Relaxed structures from a DFT study of P on Ga's site in Ga2O3 (C2/m)

They can include metastable forms and reference structures, such as a clean host or a free molecule. Learned potentials proposed many of the starting structures, and made any amorphous part.

A periodic cell (Ga67O102P, charge +2), relaxed in HSE06:
170
Lattice="-3.3664 -4.563 -11.2802 -1.3865 -12.168 5.6401 -10.8923 6.084 -5.6401" pbc="T T T"
Ga -13.559 1.526 -15.27
O -13.089 -4.575 -13.458
O -13.085 -1.516 -13.489
O -13.08 1.536 -13.495
Ga -10.189 -3.026 -12.956
Ga -10.193 0.031 -12.943
O -9.217 -1.499 -12.652
O -9.223 -4.557 -12.637
Ga -13.462 -6.085 -12.305
Ga -13.429 -3.03 -12.338
Ga -13.41 0.008 -12.336
O -5.409 -4.56 -11.661
O -11.538 -3.042 -11.653
O -11.537 -6.091 -11.564
O -11.537 0.009 -11.64
O -13.588 -7.583 -10.889
O -7.462 -6.083 -10.916
O -13.577 -4.596 -10.877
O -7.474 -3.051 -10.917
O -13.581 -1.532 -10.915
Ga -11.695 -7.672 -10.313
Ga -11.692 -4.513 -10.298
Ga -11.713 -10.671 -10.249
Ga -5.566 -6.08 -10.232
Ga -5.583 -3.042 -10.237
Ga -11.705 -1.518 -10.232
Ga -11.705 1.487 -10.217
O -9.826 -7.595 -9.887
O -3.651 -6.08 -9.915
O -9.823 -4.585 -9.884
O -9.8 -1.536 -9.906
O -9.796 1.513 -9.907
Ga -8.822 -9.122 -9.632
Ga -8.801 -6.091 -9.631
Ga -8.819 -3.059 -9.627
Ga -8.814 -0.013 -9.612
O -12.04 -12.168 -9.078
O -12.045 -9.114 -9.097
O -5.908 -7.593 -9.058
O -5.908 -4.561 -9.072
O -12.043 -3.069 -9.082
O -5.938 -1.527 -9.072
O -12.044 -0.024 -9.059
O -12.055 2.999 -9.045
O -12.052 -6.086 -8.834
O -8.381 -12.14 -7.842
O -8.442 -9.071 -7.835
O -8.359 -6.085 -7.844
O -8.441 -3.1 -7.827
O -8.377 -0.036 -7.831
P -11.629 -6.087 -7.353
Ga -5.46 -13.675 -7.266
Ga -5.458 -10.635 -7.285
Ga -11.653 -9.087 -7.324
Ga -5.399 -7.598 -7.3
Ga -5.406 -4.562 -7.308
Ga -11.658 -3.089 -7.308
Ga -5.475 -1.528 -7.3
Ga -11.589 -0.042 -7.28
Ga -11.585 3.011 -7.265
O -10.78 -7.368 -7.099
O -10.781 -4.807 -7.093
O -4.472 -12.157 -6.986
O -10.632 -10.576 -7.01
O -4.442 -9.132 -6.995
O -4.423 -6.077 -7.008
O -4.453 -3.028 -7.003
O -10.636 -1.6 -6.992
O -10.606 1.484 -6.993
O -10.609 4.552 -7.041
Ga -8.694 -13.677 -6.696
Ga -8.71 -10.623 -6.684
Ga -8.583 -7.576 -6.664
Ga -8.582 -4.594 -6.656
Ga -2.546 -3.04 -6.693
Ga -8.715 -1.549 -6.669
Ga -8.695 1.502 -6.683
O -12.782 -6.087 -6.33
O -6.818 -13.679 -5.996
O -6.819 -10.615 -6.007
O -12.935 -9.095 -5.994
O -6.75 -7.589 -6
O -6.748 -4.574 -6
O -6.817 -1.555 -5.999
O -6.814 1.508 -6.006
O -8.866 -12.148 -5.278
O -8.867 -9.067 -5.299
O -8.846 -6.082 -5.301
O -2.687 -4.548 -5.276
O -8.864 -3.098 -5.285
O -2.651 -1.464 -5.279
O -8.859 -0.029 -5.264
O -8.852 3.041 -5.284
Ga -6.986 -12.165 -4.587
Ga -6.947 -9.124 -4.589
Ga -6.909 -6.085 -4.57
Ga -6.933 -3.037 -4.584
Ga -6.968 -0.009 -4.589
Ga -6.96 3.034 -4.6
Ga -13.099 -7.688 -4.53
O -5.052 -15.211 -4.289
O -5.068 -12.165 -4.271
O -5.038 -9.118 -4.271
O -11.185 -7.616 -4.341
O -5.009 -6.083 -4.26
O -11.186 -4.55 -4.327
O -5.015 -3.033 -4.271
O -5.045 -0.005 -4.281
O -11.189 -1.518 -4.246
O -11.182 1.522 -4.247
Ga -4.081 -13.688 -3.988
Ga -4.074 -10.647 -3.984
Ga -10.195 -9.134 -3.983
Ga -4.03 -7.609 -3.974
Ga -10.216 -6.086 -4.008
Ga -4.029 -4.557 -3.974
Ga -10.194 -3.035 -3.968
Ga -4.036 -1.509 -3.988
Ga -10.194 0.002 -3.957
Ga -10.189 3.045 -3.982
O -7.32 -10.636 -3.441
O -7.289 -7.601 -3.439
O -7.276 -4.563 -3.443
O -7.302 -1.531 -3.419
O -7.297 1.518 -3.441
O -3.626 -13.689 -2.214
O -3.63 -10.643 -2.206
O -9.749 -9.14 -2.211
O -3.575 -7.615 -2.196
O -9.761 -6.094 -2.235
O -3.592 -4.561 -2.193
O -9.743 -3.041 -2.189
O -3.581 -1.514 -2.21
O -3.595 1.527 -2.216
Ga -6.864 -10.642 -1.665
Ga -6.835 -7.608 -1.66
Ga -6.813 -4.568 -1.671
Ga -6.836 -1.517 -1.644
O -5.885 -12.169 -1.373
O -5.856 -9.134 -1.366
O -5.84 -6.091 -1.373
O -11.997 -4.559 -1.397
O -5.852 -3.037 -1.352
Ga -3.989 -12.167 -1.091
Ga -10.079 -7.618 -1.059
Ga -10.084 -4.584 -1.069
Ga -3.933 0.006 -1.052
Ga -3.949 -9.124 -1.045
Ga -3.928 -6.085 -1.043
Ga -3.927 -3.038 -1.047
O -8.189 -7.607 -0.374
O -8.182 -4.573 -0.391
O -2.05 -9.157 -0.343
O -2.045 -6.092 -0.346
O -2.044 -3.045 -0.346
O -10.236 -6.075 0.346
O -4.047 -10.703 0.363
O -4.094 -7.618 0.369
O -4.1 -4.557 0.374
Ga -2.213 -10.561 1.115
Ga -2.212 -7.566 1.067
Ga -2.207 -4.548 1.063
O -6.423 -9.135 1.355
O -6.436 -6.081 1.362
Ga -5.439 -10.656 1.646
Ga -5.45 -7.605 1.657
O -2.464 -12.167 2.137
O -2.563 -9.083 2.239
O -2.561 -6.061 2.225
Ga -2.086 -12.174 3.963

A periodic cell (Ga67O102P, charge +2), relaxed in DD-r2SCAN (26.5% exact exchange):
170
Lattice="-3.3153 -4.5262 -11.2031 -1.3831 -12.0698 5.6015 -10.7797 6.0349 -5.6015" pbc="T T T"
Ga -13.402 1.513 -15.165
O -12.936 -4.537 -13.367
O -12.933 -1.504 -13.397
O -12.927 1.524 -13.404
Ga -10.078 -3.003 -12.869
Ga -10.082 0.027 -12.856
O -9.115 -4.523 -12.556
O -9.108 -1.49 -12.571
Ga -13.281 -3.005 -12.253
Ga -13.264 0.008 -12.252
Ga -13.312 -6.035 -12.221
O -5.337 -4.523 -11.579
O -11.408 -3.017 -11.57
O -11.407 0.008 -11.558
O -11.408 -6.042 -11.483
O -13.445 -7.522 -10.816
O -7.376 -6.034 -10.849
O -13.434 -4.558 -10.804
O -7.389 -3.026 -10.85
O -13.439 -1.519 -10.845
Ga -11.587 -10.585 -10.179
Ga -11.569 -7.607 -10.239
Ga -5.5 -6.031 -10.164
Ga -11.566 -4.478 -10.226
Ga -5.517 -3.019 -10.17
Ga -11.58 -1.506 -10.164
Ga -11.581 1.477 -10.149
O -9.718 -7.533 -9.817
O -3.604 -6.031 -9.845
O -9.715 -4.548 -9.814
O -9.694 -1.522 -9.838
O -9.691 1.503 -9.838
Ga -8.718 -9.049 -9.568
Ga -8.696 -6.041 -9.566
Ga -8.715 -3.033 -9.564
Ga -8.711 -0.011 -9.548
O -11.92 -12.071 -9.017
O -11.922 -9.04 -9.033
O -5.849 -7.532 -8.997
O -5.848 -4.524 -9.011
O -11.919 -3.044 -9.019
O -5.877 -1.515 -9.012
O -11.925 -0.023 -8.998
O -11.934 2.977 -8.985
O -11.921 -6.037 -8.771
O -8.28 -12.045 -7.792
O -8.344 -9 -7.784
O -8.265 -6.035 -7.792
O -8.343 -3.073 -7.777
O -8.277 -0.033 -7.781
Ga -11.532 -9.018 -7.273
Ga -5.345 -7.537 -7.25
P -11.499 -6.038 -7.299
Ga -5.352 -4.525 -7.259
Ga -11.536 -3.059 -7.258
Ga -5.418 -1.515 -7.253
Ga -5.402 -13.564 -7.219
Ga -5.4 -10.549 -7.237
Ga -11.474 -0.038 -7.233
Ga -11.469 2.989 -7.218
O -10.517 -10.496 -6.965
O -4.389 -9.057 -6.951
O -10.656 -7.313 -7.048
O -4.371 -6.027 -6.964
O -10.656 -4.763 -7.042
O -4.398 -3.003 -6.96
O -10.496 4.517 -6.996
O -4.417 -12.058 -6.942
O -10.521 -1.582 -6.947
O -10.493 1.475 -6.949
Ga -8.6 -13.569 -6.652
Ga -8.615 -10.541 -6.641
Ga -8.502 -7.517 -6.621
Ga -8.502 -4.555 -6.613
Ga -2.51 -3.015 -6.648
Ga -8.62 -1.534 -6.626
Ga -8.601 1.491 -6.638
O -12.644 -6.037 -6.277
O -6.742 -13.569 -5.953
O -6.744 -10.53 -5.965
O -12.8 -9.022 -5.951
O -6.681 -7.529 -5.958
O -6.679 -4.537 -5.958
O -6.742 -1.542 -5.957
O -6.738 1.496 -5.963
O -8.781 -8.994 -5.269
O -8.76 -6.033 -5.269
O -8.778 -3.073 -5.254
O -8.764 3.017 -5.252
O -8.778 -12.05 -5.248
O -2.658 -4.511 -5.245
O -2.621 -1.452 -5.249
O -8.771 -0.028 -5.234
Ga -6.916 -12.067 -4.559
Ga -6.881 -9.049 -4.561
Ga -6.866 -3.014 -4.556
Ga -6.898 -0.009 -4.56
Ga -6.89 3.009 -4.57
Ga -12.97 -7.624 -4.502
Ga -6.844 -6.036 -4.543
O -5.002 -15.089 -4.257
O -11.074 -7.553 -4.307
O -11.074 -4.515 -4.294
O -4.994 -0.006 -4.253
O -5.018 -12.066 -4.24
O -4.99 -9.044 -4.241
O -4.961 -6.034 -4.231
O -4.966 -3.01 -4.242
O -11.08 -1.506 -4.215
O -11.074 1.51 -4.216
Ga -4.035 -13.578 -3.961
Ga -4.028 -10.56 -3.958
Ga -10.088 -9.059 -3.955
Ga -10.107 -6.036 -3.977
Ga -3.989 -1.498 -3.964
Ga -10.083 3.02 -3.955
Ga -3.984 -7.547 -3.948
Ga -3.983 -4.521 -3.949
Ga -10.086 -3.01 -3.94
Ga -10.088 0.002 -3.93
O -7.257 -10.55 -3.42
O -7.227 -7.539 -3.417
O -7.214 -4.527 -3.421
O -7.238 -1.52 -3.399
O -7.233 1.504 -3.419
O -3.579 -13.577 -2.201
O -3.582 -10.558 -2.194
O -9.647 -9.065 -2.197
O -3.53 -7.554 -2.184
O -9.657 -6.044 -2.217
O -3.549 -4.525 -2.182
O -9.64 -3.015 -2.174
O -3.537 -1.503 -2.199
O -3.55 1.512 -2.205
Ga -6.804 -10.556 -1.657
Ga -6.774 -7.547 -1.651
Ga -6.754 -4.532 -1.662
Ga -6.779 -1.507 -1.635
O -5.826 -12.071 -1.369
O -5.797 -9.061 -1.362
O -5.782 -6.043 -1.368
O -11.88 -4.521 -1.389
O -5.795 -3.014 -1.347
Ga -3.948 -12.069 -1.084
Ga -9.986 -4.546 -1.059
Ga -3.908 -9.051 -1.04
Ga -9.982 -7.556 -1.05
Ga -3.889 -6.036 -1.038
Ga -3.889 -3.014 -1.042
Ga -3.895 0.004 -1.048
O -8.11 -7.546 -0.369
O -8.103 -4.536 -0.383
O -2.027 -9.083 -0.339
O -2.024 -6.043 -0.341
O -2.023 -3.02 -0.342
O -10.143 -6.026 0.342
O -4.012 -10.617 0.354
O -4.059 -7.558 0.36
O -4.066 -4.521 0.364
Ga -2.195 -10.477 1.103
Ga -2.196 -7.506 1.057
Ga -2.192 -4.512 1.053
O -6.368 -9.063 1.346
O -6.381 -6.033 1.353
Ga -5.387 -10.571 1.631
Ga -5.398 -7.545 1.643
O -2.453 -12.068 2.122
O -2.55 -9.011 2.221
O -2.551 -6.012 2.208
Ga -2.079 -12.075 3.934

A periodic cell (Ga67O102P, charge +2), relaxed in r2SCAN:
170
Lattice="-3.3555 -4.5596 -11.2827 -1.3864 -12.1589 5.6413 -10.8701 6.0794 -5.6413" pbc="T T T"
Ga -13.525 1.525 -15.271
O -13.044 -4.571 -13.462
O -13.041 -1.515 -13.492
O -13.035 1.535 -13.498
Ga -10.173 -3.025 -12.963
Ga -10.177 0.028 -12.95
O -9.195 -1.5 -12.663
O -9.201 -4.556 -12.647
Ga -13.431 -6.08 -12.309
Ga -13.4 -3.028 -12.341
Ga -13.383 0.008 -12.34
O -5.393 -4.557 -11.658
O -11.511 -6.086 -11.562
O -11.511 -3.038 -11.65
O -11.51 0.008 -11.638
O -13.563 -7.578 -10.895
O -7.447 -6.078 -10.929
O -13.553 -4.592 -10.884
O -7.461 -3.048 -10.93
O -13.557 -1.53 -10.924
Ga -11.689 -10.663 -10.251
Ga -11.671 -7.663 -10.31
Ga -11.668 -4.511 -10.297
Ga -5.555 -6.076 -10.235
Ga -5.573 -3.041 -10.241
Ga -11.682 -1.517 -10.236
Ga -11.683 1.488 -10.221
O -9.806 -7.589 -9.884
O -3.645 -6.076 -9.914
O -9.802 -4.581 -9.881
O -9.781 -1.533 -9.905
O -9.778 1.513 -9.905
Ga -8.798 -9.116 -9.635
Ga -8.776 -6.086 -9.633
Ga -8.795 -3.055 -9.63
Ga -8.79 -0.011 -9.613
O -12.033 -12.16 -9.082
O -12.035 -9.106 -9.098
O -5.914 -7.588 -9.062
O -5.914 -4.558 -9.076
O -12.032 -3.067 -9.084
O -5.944 -1.527 -9.077
O -12.038 -0.022 -9.063
O -12.048 3 -9.05
O -12.033 -6.082 -8.835
O -8.346 -12.133 -7.846
O -8.409 -9.067 -7.839
O -8.327 -6.08 -7.848
O -8.409 -3.095 -7.832
O -8.342 -0.034 -7.835
P -11.601 -6.082 -7.351
Ga -5.453 -13.664 -7.273
Ga -5.452 -10.627 -7.291
Ga -11.632 -9.085 -7.327
Ga -5.396 -7.593 -7.305
Ga -5.403 -4.558 -7.314
Ga -11.636 -3.082 -7.313
Ga -5.469 -1.527 -7.307
Ga -11.573 -0.039 -7.287
Ga -11.567 3.011 -7.272
O -10.746 -7.367 -7.1
O -10.747 -4.799 -7.094
O -4.46 -12.147 -6.994
O -10.608 -10.573 -7.017
O -4.432 -9.125 -7.002
O -4.415 -6.072 -7.016
O -4.442 -3.025 -7.012
O -10.612 -1.594 -6.999
O -10.584 1.485 -7.001
O -10.586 4.55 -7.049
Ga -8.676 -13.668 -6.7
Ga -8.691 -10.618 -6.688
Ga -8.575 -7.572 -6.669
Ga -8.575 -4.589 -6.662
Ga -2.539 -3.037 -6.696
Ga -8.696 -1.546 -6.674
Ga -8.677 1.502 -6.686
O -12.751 -6.082 -6.317
O -6.801 -13.669 -5.993
O -6.803 -10.609 -6.004
O -12.905 -9.089 -5.99
O -6.739 -7.585 -5.998
O -6.737 -4.569 -5.997
O -6.801 -1.552 -5.996
O -6.797 1.507 -6.002
O -8.853 -12.14 -5.288
O -8.856 -9.062 -5.308
O -8.834 -6.078 -5.307
O -2.686 -4.545 -5.285
O -8.853 -3.094 -5.293
O -2.649 -1.463 -5.289
O -8.846 -0.028 -5.273
O -8.839 3.039 -5.292
Ga -6.975 -12.156 -4.59
Ga -6.939 -9.116 -4.592
Ga -6.902 -6.081 -4.574
Ga -6.924 -3.037 -4.587
Ga -6.957 -0.01 -4.592
Ga -6.948 3.031 -4.602
Ga -13.075 -7.679 -4.533
O -5.046 -15.201 -4.286
O -5.062 -12.156 -4.268
O -5.033 -9.11 -4.269
O -11.165 -7.609 -4.338
O -5.004 -6.079 -4.259
O -11.165 -4.548 -4.324
O -5.009 -3.032 -4.27
O -5.038 -0.006 -4.28
O -11.171 -1.517 -4.242
O -11.165 1.521 -4.244
Ga -4.072 -13.678 -3.988
Ga -4.065 -10.638 -3.984
Ga -10.172 -9.126 -3.981
Ga -4.02 -7.603 -3.974
Ga -10.191 -6.081 -4.002
Ga -4.018 -4.554 -3.974
Ga -10.17 -3.032 -3.966
Ga -4.024 -1.509 -3.989
Ga -10.171 0.002 -3.956
Ga -10.166 3.043 -3.981
O -7.326 -10.627 -3.444
O -7.296 -7.595 -3.441
O -7.283 -4.56 -3.445
O -7.307 -1.531 -3.423
O -7.302 1.516 -3.444
O -3.601 -13.678 -2.217
O -3.605 -10.636 -2.21
O -9.715 -9.132 -2.212
O -3.551 -7.61 -2.198
O -9.725 -6.089 -2.233
O -3.569 -4.559 -2.197
O -9.708 -3.038 -2.189
O -3.558 -1.514 -2.214
O -3.571 1.523 -2.219
Ga -6.858 -10.634 -1.671
Ga -6.829 -7.603 -1.665
Ga -6.807 -4.565 -1.675
Ga -6.832 -1.518 -1.649
O -5.873 -12.16 -1.38
O -5.844 -9.128 -1.374
O -5.828 -6.088 -1.38
O -11.973 -4.555 -1.403
O -5.841 -3.036 -1.358
Ga -3.98 -12.158 -1.094
Ga -10.061 -7.612 -1.059
Ga -10.065 -4.579 -1.067
Ga -3.92 -3.036 -1.051
Ga -3.926 0.004 -1.057
Ga -3.941 -9.118 -1.048
Ga -3.921 -6.081 -1.046
O -8.172 -7.602 -0.369
O -8.165 -4.57 -0.384
O -2.043 -9.149 -0.338
O -2.04 -6.087 -0.341
O -2.039 -3.042 -0.342
O -10.222 -6.071 0.342
O -4.043 -10.695 0.354
O -4.091 -7.613 0.36
O -4.097 -4.554 0.364
Ga -2.21 -10.556 1.112
Ga -2.211 -7.562 1.066
Ga -2.207 -4.546 1.061
O -6.415 -9.13 1.358
O -6.428 -6.078 1.365
Ga -5.426 -10.649 1.646
Ga -5.437 -7.601 1.658
O -2.478 -12.158 2.137
O -2.577 -9.078 2.236
O -2.578 -6.057 2.223
Ga -2.09 -12.164 3.961
